Relaxed structures from a DFT study of the gas-phase ligand exchange NbCl5 + AlI3 → NbCl4I + AlClI2

They can include metastable forms and fragments. Learned potentials proposed many of the starting structures.

A free molecule (4 Cl, 1 I and 1 Nb atoms, singlet), relaxed in ωB97X-D3(BJ):
6
pbc="F F F"
Nb -0.07 -0.01 0.031
Cl -0.713 2.021 -0.842
Cl -1.658 -1.05 -1.185
Cl -0.47 0.748 2.116
Cl 0.62 -2.033 0.885
I 2.291 0.324 -1.004

The products' complex (1 Al, 5 Cl, 3 I and 1 Nb atoms, singlet), relaxed in ωB97X-D3(BJ):
10
pbc="F F F"
Nb -0.38 0.945 1.083
Cl -0.588 0.568 3.276
Cl 0.023 0.905 -1.478
Cl -0.929 3.107 0.94
Cl 0.351 -1.521 0.754
Cl 1.881 1.276 1.107
Al 0.585 -1.252 -1.447
I 2.934 -1.499 -2.06
I -2.741 0.016 0.424
I -1.136 -2.546 -2.601

An intermediate (1 Al, 5 Cl, 3 I and 1 Nb atoms, singlet), relaxed in ωB97X-D3(BJ):
10
pbc="F F F"
Nb -1.247 -0.599 -0.669
Cl 0.753 0.999 -1.107
Cl -1.684 -0.432 -2.865
Cl 0.339 -2.224 -0.884
Cl -2.877 -1.961 0.032
Cl -2.312 1.335 -0.086
Al 1.705 0.844 0.901
I -0.227 -0.444 2.025
I 1.872 3.073 1.887
I 3.678 -0.591 0.767
